Relaxed structures: In0.25Ga0.75As/Al0.375Ga0.625As0.75Sb0.25 on GaAs(001)

Each layer is strained to the substrate's lattice, and an alloy is one quasirandom cell.

Bulk Al0.375Ga0.625As0.75Sb0.25, strained in its (001) plane (6 Al, 12 As, 10 Ga and 4 Sb atoms), relaxed in r2SCAN+rVV10:
32
Lattice="7.9917 0 0 0 7.9917 0 0 0 11.7752" pbc="T T T"
Al 4.086 0.002 0.641
Ga 4.021 3.991 0.751
Al 7.87 7.988 0.847
Ga 7.986 3.993 0.921
As 2.039 3.999 2.262
As 5.961 3.996 2.26
Sb 2.035 7.991 2.257
As 5.924 7.991 2.28
Al 5.977 2.021 3.686
Al 5.975 5.97 3.691
Ga 2.01 2.083 3.778
Al 2.009 5.899 3.796
As 4.024 2.036 5.149
As 7.961 2.034 5.151
As 4.026 5.957 5.156
As 7.957 5.96 5.156
Ga 4.067 0.006 6.499
Ga 7.909 0.005 6.545
Ga 4.008 3.992 6.604
Ga 7.98 3.994 6.644
As 5.957 0.005 8.028
As 5.964 3.996 8.034
Sb 2.023 0.001 8.056
As 2.031 3.998 8.051
Al 5.899 5.978 9.444
Ga 5.922 2.021 9.452
Ga 2.099 2.093 9.567
Ga 2.095 5.902 9.572
As 4.046 2.031 11.024
Sb 7.969 2.026 11.035
As 4.043 5.959 11.033
Sb 7.962 5.959 11.034

A superlattice of the two layers (11 Al, 43 As, 30 Ga, 7 In and 5 Sb atoms), relaxed in r2SCAN:
96
Lattice="7.9917 0 0 0 7.9917 0 0 0 35.2522" pbc="T T T"
In 7.954 0.004 0.64
Ga 4.043 0.006 0.702
Ga 4.056 3.99 0.734
Ga 7.921 3.988 0.679
As 1.977 3.993 2.005
As 2.082 0 2.091
As 6.003 3.983 2.232
As 5.925 0.012 2.271
In 2 2.021 3.674
Ga 5.984 2.004 3.708
In 2.001 5.968 3.67
Ga 5.985 5.988 3.66
As 4.076 2.005 5.223
As 7.905 1.995 5.218
As 4.099 5.984 5.185
As 7.883 5.994 5.181
Ga 4.042 4.012 6.603
Ga 7.937 4.012 6.614
Ga 4.042 7.973 6.608
Ga 7.941 7.974 6.616
As 2.009 4.081 7.945
As 2 7.902 7.963
As 5.989 0.001 8.097
As 5.973 3.996 8.078
In 2.022 2.005 9.495
Ga 5.976 2.011 9.499
Ga 2.02 5.981 9.474
Ga 5.981 5.982 9.492
As 7.988 5.916 10.863
As 4.013 6.001 10.949
As 4.104 1.989 11.046
As 7.889 2.081 10.961
Ga 4.034 4.018 12.405
Ga 7.943 4.023 12.398
Ga 4.064 7.969 12.439
In 7.932 7.966 12.444
As 1.991 4.002 13.733
As 2.101 7.99 13.835
As 5.987 4.025 13.9
As 5.901 7.973 14.058
In 2.013 2.027 15.408
Ga 5.968 2.059 15.382
Ga 5.968 5.94 15.426
In 2.014 5.969 15.418
As 4.102 2.042 16.948
As 7.877 2.024 16.9
As 7.887 5.973 16.921
As 4.092 5.955 16.971
Al 4.134 0.008 18.306
Al 7.844 0.008 18.279
Ga 4.026 3.992 18.422
Ga 7.961 3.992 18.364
As 1.979 3.997 19.802
As 6.013 3.995 19.836
Sb 1.982 7.99 19.769
As 6.001 0.003 19.866
Al 6.007 2.023 21.258
Ga 1.978 2.073 21.311
Al 1.978 5.905 21.326
Al 6.007 5.971 21.258
As 4.012 2.036 22.67
As 7.967 2.032 22.732
As 4.016 5.956 22.673
As 7.965 5.96 22.734
Ga 4.058 0.004 24.03
Ga 7.909 0.003 24.112
Ga 4.001 3.992 24.138
Ga 7.982 3.994 24.211
Sb 2.025 0.001 25.607
As 5.947 0.003 25.571
As 2.034 3.999 25.605
As 5.955 3.996 25.582
Ga 5.922 2.016 27.001
Al 5.9 5.98 26.992
Ga 2.097 2.093 27.117
Ga 2.094 5.903 27.123
As 4.043 2.023 28.565
Sb 7.97 2.025 28.595
As 4.043 5.966 28.572
Sb 7.961 5.959 28.592
Al 4.074 0.001 29.961
Ga 4.025 3.992 30.042
Al 7.88 7.987 30.187
Ga 7.983 3.993 30.263
As 2.073 4.005 31.568
As 5.929 3.997 31.576
Sb 2.046 7.989 31.611
As 5.913 7.989 31.589
Al 5.949 2.015 32.993
Al 5.944 5.975 33.002
Ga 2.057 2.108 33.105
Al 2.052 5.876 33.133
As 7.958 2.11 34.38
As 7.95 5.877 34.391
As 4.05 2.017 34.539
As 4.049 5.975 34.552
